Relaxed structures from a DFT study of an adlayer of SiH on Mo(321)

They can include metastable forms and reference structures, such as a clean host or a free molecule. Learned potentials proposed many of the starting structures, and made any amorphous part.

A slab (H8Mo66Si8), relaxed in rev-vdW-DF2 with the first 30 atoms held:
82
Lattice="9.9571 0 0 -1.9914 11.1768 0 0 0 25" pbc="T T F"
Mo 0 0 6
Mo 7.966 1.863 6
Mo 5.974 3.726 6
Mo 3.983 5.588 6
Mo 1.991 7.451 6
Mo 0 9.314 6
Mo 2.987 0.532 6.841
Mo 0.996 2.395 6.841
Mo 8.961 4.258 6.841
Mo 6.97 6.121 6.841
Mo 4.978 7.983 6.841
Mo 2.987 9.846 6.841
Mo 5.974 1.065 7.683
Mo 3.983 2.927 7.683
Mo 1.991 4.79 7.683
Mo 0 6.653 7.683
Mo 7.966 8.516 7.683
Mo 5.974 10.379 7.683
Mo 8.961 1.597 8.525
Mo 6.97 3.46 8.525
Mo 4.978 5.322 8.525
Mo 2.987 7.185 8.525
Mo 0.996 9.048 8.525
Mo -0.996 10.911 8.525
Mo 3.983 0.266 9.366
Mo 1.991 2.129 9.366
Mo 0 3.992 9.366
Mo 7.966 5.854 9.366
Mo 5.974 7.717 9.366
Mo 3.983 9.58 9.366
Mo 6.963 0.799 10.187
Mo 4.974 2.648 10.18
Mo 2.981 4.535 10.193
Mo 0.998 6.381 10.195
Mo -0.999 8.248 10.194
Mo 6.969 10.103 10.181
Mo 8.003 3.19 11.034
Mo 0.038 10.636 11.048
Mo 0.061 1.322 11.082
Mo 6.034 5.05 11.078
Mo 4.023 6.93 11.08
Mo 2.043 8.78 11.081
Mo 3.024 1.802 11.935
Mo 1.033 3.687 11.887
Mo -0.956 5.518 11.921
Mo 7.011 7.402 11.895
Mo 5.017 9.259 11.922
Mo 3.018 11.14 11.889
Mo 8.003 0.542 12.59
Mo 4.02 4.267 12.593
Mo -0.001 7.959 12.638
Mo 5.971 2.394 12.705
Mo 1.986 6.121 12.736
Mo 7.967 9.84 12.695
Mo 8.922 2.903 13.627
Mo 6.968 4.78 13.612
Mo 4.998 6.639 13.636
Mo 0.934 10.35 13.634
Mo 0.977 1.051 13.685
Mo 2.999 8.484 13.692
Mo 4.029 1.624 14.341
Mo 2.174 3.527 14.281
Mo 0.006 5.314 14.344
Mo 8.063 7.185 14.278
Mo 6.034 9.072 14.266
Mo 4.135 10.962 14.274
Si 8.63 0.51 15.094
Si 6.834 2.261 15.13
Si 4.671 4.305 15.089
Si 0.664 7.947 15.086
Si -1.163 9.727 15.148
Si 2.886 6.02 15.161
Si 0.334 2.889 15.733
Si 2.311 10.315 15.731
H 5.047 4.241 16.544
H 8.851 0.53 16.583
H 6.749 2.681 16.571
H 2.73 6.4 16.61
H 0.9 7.917 16.572
H -1.263 10.1 16.605
H -0.095 2.655 17.153
H 1.876 10.098 17.153

A slab (H8Mo66Si8), relaxed in rev-vdW-DF2 with the first 30 atoms held:
82
Lattice="9.9571 0 0 -1.9914 11.1768 0 0 0 25" pbc="T T F"
Mo 0 0 6
Mo 7.966 1.863 6
Mo 5.974 3.726 6
Mo 3.983 5.588 6
Mo 1.991 7.451 6
Mo 0 9.314 6
Mo 2.987 0.532 6.841
Mo 0.996 2.395 6.841
Mo 8.961 4.258 6.841
Mo 6.97 6.121 6.841
Mo 4.978 7.983 6.841
Mo 2.987 9.846 6.841
Mo 5.974 1.065 7.683
Mo 3.983 2.927 7.683
Mo 1.991 4.79 7.683
Mo 0 6.653 7.683
Mo 7.966 8.516 7.683
Mo 5.974 10.379 7.683
Mo 8.961 1.597 8.525
Mo 6.97 3.46 8.525
Mo 4.978 5.322 8.525
Mo 2.987 7.185 8.525
Mo 0.996 9.048 8.525
Mo -0.996 10.911 8.525
Mo 3.983 0.266 9.366
Mo 1.991 2.129 9.366
Mo 0 3.992 9.366
Mo 7.966 5.854 9.366
Mo 5.974 7.717 9.366
Mo 3.983 9.58 9.366
Mo 6.977 0.804 10.243
Mo 4.988 2.647 10.217
Mo 2.995 4.507 10.186
Mo 0.999 6.381 10.171
Mo -1.011 8.254 10.181
Mo 6.965 10.129 10.197
Mo 6.005 5.048 11.03
Mo 2.026 8.786 11.025
Mo 0.035 1.344 11.1
Mo 7.999 3.187 11.064
Mo 4.032 6.925 11.063
Mo 0.035 10.636 11.068
Mo 3.031 1.796 11.934
Mo 1.045 3.704 11.888
Mo -0.946 5.555 11.879
Mo 7.006 7.425 11.886
Mo 5.02 9.271 11.908
Mo 3.026 11.112 11.928
Mo 2.035 6.114 12.617
Mo -0.009 7.949 12.638
Mo 4.036 4.292 12.666
Mo 7.986 9.888 12.669
Mo 7.986 0.505 12.822
Mo 5.977 2.382 12.807
Mo 7 4.85 13.545
Mo 1.03 1.069 13.627
Mo 8.952 2.91 13.611
Mo 2.85 8.441 13.606
Mo 0.938 10.344 13.624
Mo 5.015 6.678 13.673
Mo 2.084 3.46 14.232
Mo 4.019 1.528 14.295
Mo 0.134 5.432 14.341
Mo 6.094 9.036 14.267
Mo 3.911 10.775 14.328
Mo 8.101 7.268 14.354
Si 7.185 1.685 15.038
Si 5.045 4.08 14.974
Si 2.862 5.945 15.009
Si -1.242 9.811 15.117
Si 0.608 8.12 15.216
Si 8.171 4.67 15.703
Si 4.218 8.397 15.71
Si 0.244 3.062 15.791
H -1.596 10.463 16.436
H 7.16 1.933 16.522
H 5.005 3.958 16.472
H 2.874 5.96 16.514
H 0.971 8.142 16.678
H 7.676 4.4 17.095
H 3.839 8.139 17.141
H -0.043 2.608 17.195

A slab (H10Mo66Si10), relaxed in rev-vdW-DF2 with the first 30 atoms held:
86
Lattice="9.9571 0 0 -1.9914 11.1768 0 0 0 25" pbc="T T F"
Mo 0 0 6
Mo 7.966 1.863 6
Mo 5.974 3.726 6
Mo 3.983 5.588 6
Mo 1.991 7.451 6
Mo 0 9.314 6
Mo 2.987 0.532 6.841
Mo 0.996 2.395 6.841
Mo 8.961 4.258 6.841
Mo 6.97 6.121 6.841
Mo 4.978 7.983 6.841
Mo 2.987 9.846 6.841
Mo 5.974 1.065 7.683
Mo 3.983 2.927 7.683
Mo 1.991 4.79 7.683
Mo 0 6.653 7.683
Mo 7.966 8.516 7.683
Mo 5.974 10.379 7.683
Mo 8.961 1.597 8.525
Mo 6.97 3.46 8.525
Mo 4.978 5.322 8.525
Mo 2.987 7.185 8.525
Mo 0.996 9.048 8.525
Mo -0.996 10.911 8.525
Mo 3.983 0.266 9.366
Mo 1.991 2.129 9.366
Mo 0 3.992 9.366
Mo 7.966 5.854 9.366
Mo 5.974 7.717 9.366
Mo 3.983 9.58 9.366
Mo 6.968 0.786 10.182
Mo 4.98 2.662 10.2
Mo 2.992 4.512 10.192
Mo 0.99 6.371 10.178
Mo -0.999 8.241 10.174
Mo 6.96 10.101 10.194
Mo 0.029 1.324 11.029
Mo 2.025 8.78 11.043
Mo 0.044 10.646 11.04
Mo 8.017 3.205 11.097
Mo 6.006 5.064 11.1
Mo 4.019 6.918 11.051
Mo 3.016 1.803 11.886
Mo 1.025 3.658 11.906
Mo -0.97 5.55 11.894
Mo 6.993 7.407 11.905
Mo 5.002 9.272 11.908
Mo 3.01 11.114 11.941
Mo 6.006 2.373 12.623
Mo 1.994 6.087 12.632
Mo 0.06 7.988 12.614
Mo 8.016 9.847 12.611
Mo 7.998 0.535 12.682
Mo 3.987 4.234 12.706
Mo 0.977 1.038 13.613
Mo 8.959 2.946 13.605
Mo 2.926 8.439 13.65
Mo 6.964 4.803 13.739
Mo 4.894 6.605 13.686
Mo 0.947 10.342 13.713
Mo 2.021 3.489 14.331
Mo 0.08 5.326 14.285
Mo 8.135 7.25 14.267
Mo 6.145 9.105 14.347
Mo 4.12 1.717 14.366
Mo 4.058 10.939 14.371
Si 8.829 0.389 15.094
Si 6.636 2.487 15.102
Si 2.599 6.045 15.14
Si -1.299 9.788 15.149
Si 4.748 4.156 15.197
Si 0.707 7.875 15.152
Si 2.162 1.201 15.805
Si 6.288 6.784 15.79
Si 4.225 8.662 15.799
Si 2.154 10.79 15.924
H 8.754 0.839 16.527
H 6.983 2.373 16.559
H 2.818 6.207 16.622
H 0.787 8.164 16.631
H -1.135 9.933 16.639
H 4.677 4.507 16.659
H 1.646 0.994 17.199
H 5.966 6.443 17.217
H 3.805 8.294 17.19
H 1.869 10.289 17.312

A slab (H10Mo66Si10), relaxed in rev-vdW-DF2 with the first 30 atoms held:
86
Lattice="9.9571 0 0 -1.9914 11.1768 0 0 0 25" pbc="T T F"
Mo 0 0 6
Mo 7.966 1.863 6
Mo 5.974 3.726 6
Mo 3.983 5.588 6
Mo 1.991 7.451 6
Mo 0 9.314 6
Mo 2.987 0.532 6.841
Mo 0.996 2.395 6.841
Mo 8.961 4.258 6.841
Mo 6.97 6.121 6.841
Mo 4.978 7.983 6.841
Mo 2.987 9.846 6.841
Mo 5.974 1.065 7.683
Mo 3.983 2.927 7.683
Mo 1.991 4.79 7.683
Mo 0 6.653 7.683
Mo 7.966 8.516 7.683
Mo 5.974 10.379 7.683
Mo 8.961 1.597 8.525
Mo 6.97 3.46 8.525
Mo 4.978 5.322 8.525
Mo 2.987 7.185 8.525
Mo 0.996 9.048 8.525
Mo -0.996 10.911 8.525
Mo 3.983 0.266 9.366
Mo 1.991 2.129 9.366
Mo 0 3.992 9.366
Mo 7.966 5.854 9.366
Mo 5.974 7.717 9.366
Mo 3.983 9.58 9.366
Mo 6.979 0.785 10.219
Mo 4.99 2.642 10.182
Mo 2.988 4.503 10.18
Mo 0.993 6.375 10.175
Mo -1.006 8.254 10.193
Mo 6.972 10.122 10.212
Mo 7.996 3.195 11.046
Mo 6.009 5.071 11.038
Mo 4.012 6.923 11.042
Mo 2.017 8.788 11.045
Mo 0.019 1.335 11.068
Mo 0.035 10.642 11.088
Mo 3.015 1.806 11.904
Mo 1.035 3.703 11.872
Mo -0.958 5.56 11.905
Mo 6.99 7.415 11.9
Mo 5.004 9.251 11.914
Mo 3.028 11.116 11.913
Mo 4.037 4.246 12.599
Mo 2.051 6.095 12.641
Mo 0.036 7.958 12.621
Mo 6.044 2.407 12.679
Mo 7.975 9.848 12.697
Mo 7.996 0.516 12.833
Mo 0.991 1.073 13.603
Mo 8.971 2.945 13.601
Mo 6.939 4.787 13.608
Mo 2.876 8.459 13.628
Mo 4.93 6.622 13.691
Mo 0.944 10.385 13.709
Mo 4.143 1.61 14.253
Mo 2.151 3.483 14.341
Mo 6.043 9.074 14.334
Mo 3.973 10.85 14.31
Mo 0.17 5.381 14.365
Mo 8.097 7.234 14.377
Si 7.076 1.89 14.994
Si 4.727 4.204 15.068
Si 2.782 5.931 15.141
Si -1.257 9.758 15.117
Si 0.627 8.086 15.185
Si 2.318 1.15 15.783
Si 0.218 2.903 15.766
Si 8.162 4.937 15.78
Si 4.11 8.597 15.802
Si 6.176 6.964 15.898
H 7.09 2.115 16.483
H 5.038 4.138 16.539
H -1.604 10.19 16.519
H 2.731 6.255 16.611
H 0.911 8.113 16.664
H 1.991 0.779 17.201
H -0.173 2.551 17.172
H 7.787 4.483 17.161
H 3.645 8.344 17.206
H 5.801 6.449 17.258

A slab (H10Mo66Si10), relaxed in rev-vdW-DF2 with the first 30 atoms held:
86
Lattice="9.9571 0 0 -1.9914 11.1768 0 0 0 25" pbc="T T F"
Mo 0 0 6
Mo 7.966 1.863 6
Mo 5.974 3.726 6
Mo 3.983 5.588 6
Mo 1.991 7.451 6
Mo 0 9.314 6
Mo 2.987 0.532 6.841
Mo 0.996 2.395 6.841
Mo 8.961 4.258 6.841
Mo 6.97 6.121 6.841
Mo 4.978 7.983 6.841
Mo 2.987 9.846 6.841
Mo 5.974 1.065 7.683
Mo 3.983 2.927 7.683
Mo 1.991 4.79 7.683
Mo 0 6.653 7.683
Mo 7.966 8.516 7.683
Mo 5.974 10.379 7.683
Mo 8.961 1.597 8.525
Mo 6.97 3.46 8.525
Mo 4.978 5.322 8.525
Mo 2.987 7.185 8.525
Mo 0.996 9.048 8.525
Mo -0.996 10.911 8.525
Mo 3.983 0.266 9.366
Mo 1.991 2.129 9.366
Mo 0 3.992 9.366
Mo 7.966 5.854 9.366
Mo 5.974 7.717 9.366
Mo 3.983 9.58 9.366
Mo 6.96 0.784 10.195
Mo 4.979 2.651 10.178
Mo 2.988 4.525 10.19
Mo 0.985 6.374 10.196
Mo -0.995 8.239 10.177
Mo 6.971 10.113 10.19
Mo 7.996 3.188 11.041
Mo 2.022 8.776 11.04
Mo 0.038 1.338 11.053
Mo 6.024 5.072 11.09
Mo 4.022 6.926 11.051
Mo 0.051 10.66 11.092
Mo 3.02 1.825 11.899
Mo 1.017 3.66 11.895
Mo -0.963 5.533 11.915
Mo 7.005 7.411 11.902
Mo 5.001 9.249 11.893
Mo 3.02 11.121 11.917
Mo 6.033 2.419 12.645
Mo 4.015 4.24 12.609
Mo 7.996 9.827 12.604
Mo 7.965 0.505 12.674
Mo 1.991 6.094 12.67
Mo 0.061 8.009 12.654
Mo 8.919 2.908 13.633
Mo 2.95 8.496 13.631
Mo 0.914 1.011 13.707
Mo 6.976 4.809 13.688
Mo 4.896 6.601 13.703
Mo 1.005 10.397 13.681
Mo 4.14 1.619 14.266
Mo 2.131 3.533 14.342
Mo 8.121 7.204 14.264
Mo 6.113 9.119 14.345
Mo 0.089 5.351 14.357
Mo 4.07 10.941 14.355
Si 6.787 2.3 15.116
Si 4.658 4.203 15.095
Si 0.833 7.862 15.114
Si -1.341 9.817 15.092
Si 8.669 0.385 15.191
Si 2.686 5.979 15.189
Si 2.289 1.264 15.824
Si 0.231 2.919 15.774
Si 6.269 6.842 15.821
Si 4.215 8.505 15.775
H 6.78 2.647 16.583
H 4.869 4.295 16.581
H 0.794 8.253 16.569
H -1.072 9.858 16.57
H 8.751 0.679 16.666
H 2.806 6.247 16.667
H 2.008 0.818 17.231
H -0.214 2.698 17.189
H 5.989 6.397 17.228
H 3.766 8.284 17.188

A slab (H10Mo66Si10), relaxed in rev-vdW-DF2 with the first 30 atoms held:
86
Lattice="9.9571 0 0 -1.9914 11.1768 0 0 0 25" pbc="T T F"
Mo 0 0 6
Mo 7.966 1.863 6
Mo 5.974 3.726 6
Mo 3.983 5.588 6
Mo 1.991 7.451 6
Mo 0 9.314 6
Mo 2.987 0.532 6.841
Mo 0.996 2.395 6.841
Mo 8.961 4.258 6.841
Mo 6.97 6.121 6.841
Mo 4.978 7.983 6.841
Mo 2.987 9.846 6.841
Mo 5.974 1.065 7.683
Mo 3.983 2.927 7.683
Mo 1.991 4.79 7.683
Mo 0 6.653 7.683
Mo 7.966 8.516 7.683
Mo 5.974 10.379 7.683
Mo 8.961 1.597 8.525
Mo 6.97 3.46 8.525
Mo 4.978 5.322 8.525
Mo 2.987 7.185 8.525
Mo 0.996 9.048 8.525
Mo -0.996 10.911 8.525
Mo 3.983 0.266 9.366
Mo 1.991 2.129 9.366
Mo 0 3.992 9.366
Mo 7.966 5.854 9.366
Mo 5.974 7.717 9.366
Mo 3.983 9.58 9.366
Mo 6.961 0.79 10.187
Mo 4.977 2.65 10.182
Mo 2.985 4.522 10.201
Mo 0.995 6.372 10.185
Mo -0.995 8.251 10.186
Mo 6.965 10.1 10.191
Mo 0.045 1.329 11.049
Mo 7.997 3.194 11.031
Mo 4.011 6.916 11.049
Mo 6.026 5.056 11.075
Mo 2.041 8.781 11.097
Mo 0.029 10.655 11.059
Mo 3.01 1.805 11.933
Mo 1.027 3.671 11.89
Mo -0.956 5.529 11.919
Mo 6.999 7.408 11.871
Mo 5.006 9.252 11.918
Mo 3.016 11.144 11.891
Mo 8.016 0.539 12.613
Mo 4.016 4.238 12.615
Mo 0.035 7.98 12.597
Mo 6.018 2.401 12.671
Mo 1.995 6.108 12.728
Mo 7.964 9.825 12.686
Mo 8.946 2.924 13.617
Mo 4.934 6.633 13.632
Mo 0.938 1.005 13.71
Mo 6.972 4.784 13.666
Mo 2.981 8.507 13.672
Mo 0.932 10.327 13.685
Mo 0.045 5.353 14.337
Mo 8.111 7.22 14.275
Mo 6.026 9.039 14.35
Mo 4.157 10.936 14.274
Mo 4.082 1.623 14.351
Mo 2.136 3.547 14.371
Si 8.66 0.374 15.12
Si 6.855 2.252 15.091
Si 4.686 4.215 15.08
Si 0.612 7.966 15.099
Si 2.873 5.996 15.168
Si -1.26 9.675 15.187
Si 6.287 6.57 15.736
Si 0.196 2.972 15.789
Si 2.328 10.476 15.79
Si 2.195 1.36 15.89
H 8.815 0.589 16.604
H 6.791 2.605 16.553
H 4.949 4.197 16.561
H 2.774 6.43 16.604
H 0.96 7.963 16.562
H -1.235 10.028 16.652
H -0.311 2.749 17.184
H 5.877 6.352 17.164
H 1.921 10.126 17.192
H 1.908 0.881 17.283

A slab (H12Mo66Si12), relaxed in rev-vdW-DF2 with the first 30 atoms held:
90
Lattice="9.9571 0 0 -1.9914 11.1768 0 0 0 25" pbc="T T F"
Mo 0 0 6
Mo 7.966 1.863 6
Mo 5.974 3.726 6
Mo 3.983 5.588 6
Mo 1.991 7.451 6
Mo 0 9.314 6
Mo 2.987 0.532 6.841
Mo 0.996 2.395 6.841
Mo 8.961 4.258 6.841
Mo 6.97 6.121 6.841
Mo 4.978 7.983 6.841
Mo 2.987 9.846 6.841
Mo 5.974 1.065 7.683
Mo 3.983 2.927 7.683
Mo 1.991 4.79 7.683
Mo 0 6.653 7.683
Mo 7.966 8.516 7.683
Mo 5.974 10.379 7.683
Mo 8.961 1.597 8.525
Mo 6.97 3.46 8.525
Mo 4.978 5.322 8.525
Mo 2.987 7.185 8.525
Mo 0.996 9.048 8.525
Mo -0.996 10.911 8.525
Mo 3.983 0.266 9.366
Mo 1.991 2.129 9.366
Mo 0 3.992 9.366
Mo 7.966 5.854 9.366
Mo 5.974 7.717 9.366
Mo 3.983 9.58 9.366
Mo 6.97 0.782 10.188
Mo 4.978 2.645 10.188
Mo 2.987 4.508 10.188
Mo 0.995 6.371 10.188
Mo -0.996 8.233 10.188
Mo 6.969 10.097 10.188
Mo 0.034 1.329 11.043
Mo 7.999 3.191 11.044
Mo 6.008 5.054 11.043
Mo 4.016 6.916 11.044
Mo 2.025 8.78 11.043
Mo 0.034 10.642 11.044
Mo 3.006 1.813 11.911
Mo 1.015 3.676 11.911
Mo -0.977 5.538 11.911
Mo 6.989 7.401 11.911
Mo 4.997 9.264 11.911
Mo 3.006 11.127 11.911
Mo 8.012 0.512 12.64
Mo 6.021 2.374 12.641
Mo 4.029 4.238 12.64
Mo 2.038 6.1 12.641
Mo 0.046 7.963 12.639
Mo 8.013 9.825 12.641
Mo 0.981 1 13.658
Mo 8.947 2.863 13.657
Mo 6.955 4.725 13.657
Mo 4.964 6.588 13.657
Mo 2.973 8.451 13.657
Mo 0.982 10.314 13.658
Mo 4.074 1.698 14.373
Mo 2.083 3.561 14.374
Mo 0.09 5.423 14.373
Mo 8.058 7.287 14.374
Mo 6.065 9.149 14.373
Mo 4.074 11.011 14.374
Si 8.685 0.473 15.146
Si 6.698 2.337 15.145
Si 4.704 4.198 15.146
Si 2.715 6.063 15.146
Si 0.72 7.924 15.146
Si -1.268 9.788 15.146
Si 2.121 1.466 15.89
Si 0.131 3.333 15.891
Si 8.094 5.193 15.89
Si 6.105 7.059 15.891
Si 4.113 8.916 15.89
Si 2.122 10.786 15.892
H 8.797 0.699 16.629
H 6.808 2.552 16.631
H 4.815 4.425 16.629
H 2.825 6.279 16.631
H 0.833 8.149 16.629
H -1.16 10.005 16.631
H 1.718 1.038 17.271
H -0.271 2.907 17.273
H 7.69 4.763 17.27
H 5.704 6.632 17.272
H 3.708 8.487 17.27
H 1.722 10.359 17.273

A slab (H12Mo66Si12), relaxed in rev-vdW-DF2 with the first 30 atoms held:
90
Lattice="9.9571 0 0 -1.9914 11.1768 0 0 0 25" pbc="T T F"
Mo 0 0 6
Mo 7.966 1.863 6
Mo 5.974 3.726 6
Mo 3.983 5.588 6
Mo 1.991 7.451 6
Mo 0 9.314 6
Mo 2.987 0.532 6.841
Mo 0.996 2.395 6.841
Mo 8.961 4.258 6.841
Mo 6.97 6.121 6.841
Mo 4.978 7.983 6.841
Mo 2.987 9.846 6.841
Mo 5.974 1.065 7.683
Mo 3.983 2.927 7.683
Mo 1.991 4.79 7.683
Mo 0 6.653 7.683
Mo 7.966 8.516 7.683
Mo 5.974 10.379 7.683
Mo 8.961 1.597 8.525
Mo 6.97 3.46 8.525
Mo 4.978 5.322 8.525
Mo 2.987 7.185 8.525
Mo 0.996 9.048 8.525
Mo -0.996 10.911 8.525
Mo 3.983 0.266 9.366
Mo 1.991 2.129 9.366
Mo 0 3.992 9.366
Mo 7.966 5.854 9.366
Mo 5.974 7.717 9.366
Mo 3.983 9.58 9.366
Mo 6.974 0.79 10.192
Mo 4.972 2.657 10.196
Mo 2.99 4.507 10.192
Mo 0.994 6.37 10.188
Mo -0.994 8.231 10.184
Mo 6.965 10.105 10.201
Mo 8.011 3.187 11.048
Mo 4.024 6.913 11.046
Mo 2.023 8.771 11.04
Mo 0.036 10.636 11.033
Mo 0.025 1.326 11.051
Mo 5.999 5.05 11.05
Mo 3.019 1.822 11.895
Mo 1.03 3.67 11.923
Mo -0.966 5.546 11.891
Mo 6.995 7.412 11.91
Mo 4.996 9.28 11.912
Mo 3.007 11.117 11.896
Mo 5.99 2.374 12.611
Mo 2.039 6.095 12.617
Mo 8.02 9.82 12.63
Mo 7.996 0.52 12.718
Mo 0.05 7.962 12.663
Mo 4.045 4.262 12.757
Mo 1.026 0.995 13.611
Mo 6.988 4.755 13.598
Mo 2.986 8.445 13.631
Mo 0.998 10.303 13.634
Mo 8.928 2.873 13.672
Mo 4.986 6.637 13.659
Mo 4.039 1.682 14.343
Mo 2.025 3.521 14.364
Mo 0.092 5.425 14.376
Mo 8.038 7.26 14.378
Mo 6.11 9.166 14.373
Mo 4.004 10.97 14.434
Si 6.769 2.237 14.979
Si 8.954 0.368 15.108
Si 2.711 6.082 15.069
Si 0.824 7.832 15.142
Si -1.196 9.75 15.11
Si 5 3.973 15.172
H 6.573 0.783 15.89
Si 2.085 1.47 15.889
Si 0.099 3.393 15.929
Si 8.067 5.173 15.875
Si 6.094 7.104 15.916
Si 4.139 8.847 15.874
Si 2.011 10.799 15.899
H 2.997 6.034 16.542
H 8.851 0.684 16.574
H 4.842 4.443 16.591
H 0.834 8.174 16.608
H -1.04 9.914 16.599
H 7.62 4.714 17.232
H 3.659 8.427 17.231
H 1.615 1.058 17.253
H -0.271 2.975 17.321
H 5.74 6.673 17.311
H 1.669 10.381 17.298

A slab (H12Mo66Si12), relaxed in rev-vdW-DF2 with the first 30 atoms held:
90
Lattice="9.9571 0 0 -1.9914 11.1768 0 0 0 25" pbc="T T F"
Mo 0 0 6
Mo 7.966 1.863 6
Mo 5.974 3.726 6
Mo 3.983 5.588 6
Mo 1.991 7.451 6
Mo 0 9.314 6
Mo 2.987 0.532 6.841
Mo 0.996 2.395 6.841
Mo 8.961 4.258 6.841
Mo 6.97 6.121 6.841
Mo 4.978 7.983 6.841
Mo 2.987 9.846 6.841
Mo 5.974 1.065 7.683
Mo 3.983 2.927 7.683
Mo 1.991 4.79 7.683
Mo 0 6.653 7.683
Mo 7.966 8.516 7.683
Mo 5.974 10.379 7.683
Mo 8.961 1.597 8.525
Mo 6.97 3.46 8.525
Mo 4.978 5.322 8.525
Mo 2.987 7.185 8.525
Mo 0.996 9.048 8.525
Mo -0.996 10.911 8.525
Mo 3.983 0.266 9.366
Mo 1.991 2.129 9.366
Mo 0 3.992 9.366
Mo 7.966 5.854 9.366
Mo 5.974 7.717 9.366
Mo 3.983 9.58 9.366
Mo 6.968 0.786 10.183
Mo 4.976 2.649 10.189
Mo 2.989 4.507 10.189
Mo 0.997 6.371 10.189
Mo -0.995 8.231 10.186
Mo 6.971 10.098 10.184
Mo 0.033 1.331 11.037
Mo 6.006 5.053 11.041
Mo 4.017 6.919 11.045
Mo 2.022 8.781 11.045
Mo 0.034 10.645 11.042
Mo 8.001 3.194 11.056
Mo 3.004 1.818 11.914
Mo 1.018 3.672 11.924
Mo -0.969 5.543 11.911
Mo 6.996 7.397 11.905
Mo 4.998 9.268 11.903
Mo 3.004 11.132 11.912
Mo 8.015 0.508 12.633
Mo 6.01 2.371 12.632
Mo 2.04 6.103 12.631
Mo 0.048 7.969 12.649
Mo 8.01 9.823 12.632
Mo 4.029 4.231 12.667
Mo 8.941 2.877 13.628
Mo 4.986 6.588 13.626
Mo 0.968 1.012 13.655
Mo 6.952 4.715 13.677
Mo 2.975 8.493 13.667
Mo 0.969 10.325 13.663
Mo 4.032 1.683 14.404
Mo 2.083 3.584 14.389
Mo 0.102 5.417 14.378
Mo 8.074 7.263 14.37
Mo 6.069 9.12 14.367
Mo 4.091 11.038 14.36
Si 8.709 0.408 15.121
Si 2.794 6.203 15.085
Si 0.747 7.912 15.148
Si -1.291 9.765 15.135
Si 6.611 2.362 15.159
Si 4.744 4.129 15.163
H 1.207 4.552 15.756
Si 2.049 1.399 15.907
Si 0.073 3.039 15.927
Si 8.12 5.131 15.899
Si 6.115 7.005 15.865
Si 4.138 8.958 15.898
Si 2.159 10.721 15.876
H 8.801 0.732 16.596
H 6.88 2.512 16.632
H 4.749 4.47 16.629
H 2.869 6.211 16.583
H 0.818 8.152 16.632
H -1.136 9.977 16.618
H 5.691 6.602 17.247
H 1.769 0.862 17.278
H 7.706 4.737 17.286
H 3.759 8.506 17.279
H 1.744 10.315 17.259

A slab (H13Mo66Si13), relaxed in rev-vdW-DF2 with the first 30 atoms held:
92
Lattice="9.9571 0 0 -1.9914 11.1768 0 0 0 25" pbc="T T F"
Mo 0 0 6
Mo 7.966 1.863 6
Mo 5.974 3.726 6
Mo 3.983 5.588 6
Mo 1.991 7.451 6
Mo 0 9.314 6
Mo 2.987 0.532 6.841
Mo 0.996 2.395 6.841
Mo 8.961 4.258 6.841
Mo 6.97 6.121 6.841
Mo 4.978 7.983 6.841
Mo 2.987 9.846 6.841
Mo 5.974 1.065 7.683
Mo 3.983 2.927 7.683
Mo 1.991 4.79 7.683
Mo 0 6.653 7.683
Mo 7.966 8.516 7.683
Mo 5.974 10.379 7.683
Mo 8.961 1.597 8.525
Mo 6.97 3.46 8.525
Mo 4.978 5.322 8.525
Mo 2.987 7.185 8.525
Mo 0.996 9.048 8.525
Mo -0.996 10.911 8.525
Mo 3.983 0.266 9.366
Mo 1.991 2.129 9.366
Mo 0 3.992 9.366
Mo 7.966 5.854 9.366
Mo 5.974 7.717 9.366
Mo 3.983 9.58 9.366
Mo 6.962 0.794 10.22
Mo 4.982 2.651 10.203
Mo 2.991 4.515 10.193
Mo 1 6.372 10.18
Mo -0.999 8.23 10.175
Mo 6.964 10.1 10.186
Mo 0.034 1.324 11.027
Mo 4.012 6.918 11.047
Mo 2.035 8.783 11.038
Mo 0.031 10.639 11.022
Mo 7.989 3.188 11.053
Mo 6.005 5.043 11.053
Mo 3.012 1.821 11.885
Mo 1.037 3.685 11.883
Mo -0.973 5.542 11.896
Mo 6.989 7.399 11.885
Mo 4.99 9.28 11.929
Mo 3.012 11.144 11.936
Mo 2.036 6.118 12.648
Mo 0.053 7.951 12.613
Mo 8.011 9.815 12.625
Mo 8.042 0.502 12.67
Mo 5.998 2.376 12.742
Mo 4.016 4.224 12.683
Mo 1.005 0.98 13.627
Mo 9.049 2.886 13.551
Mo 4.963 6.595 13.612
Mo 0.966 10.287 13.577
Mo 6.947 4.752 13.691
Mo 2.982 8.479 13.713
Mo 8.074 7.286 14.339
Mo 2.04 3.575 14.358
Mo 0.068 5.393 14.365
Mo 6.079 9.104 14.38
Mo 3.911 1.588 14.464
Mo 4.151 11.094 14.497
Si 7.173 2.256 14.981
Si 8.885 0.298 15.136
Si 4.751 3.98 15.117
Si 2.809 5.99 15.119
Si 0.754 7.807 15.098
Si -1.196 9.681 15.127
Si 2.058 10.406 15.748
Si 6.102 6.952 15.832
Si 1.931 1.548 15.932
Si 0.072 3.357 15.889
Si 8.079 5.28 15.927
Si 4.18 8.918 15.928
Si 5.396 1.417 16.411
H 6.673 2.628 16.496
H 8.91 0.657 16.602
H 4.851 4.364 16.567
H 2.9 6.241 16.601
H 0.834 8.053 16.581
H -1.037 9.976 16.598
H -0.453 2.954 17.236
H 5.653 6.544 17.205
H 1.684 10.157 17.177
H 1.627 1.068 17.321
H 7.747 4.885 17.34
H 3.828 8.535 17.337
H 5.495 1.275 17.899
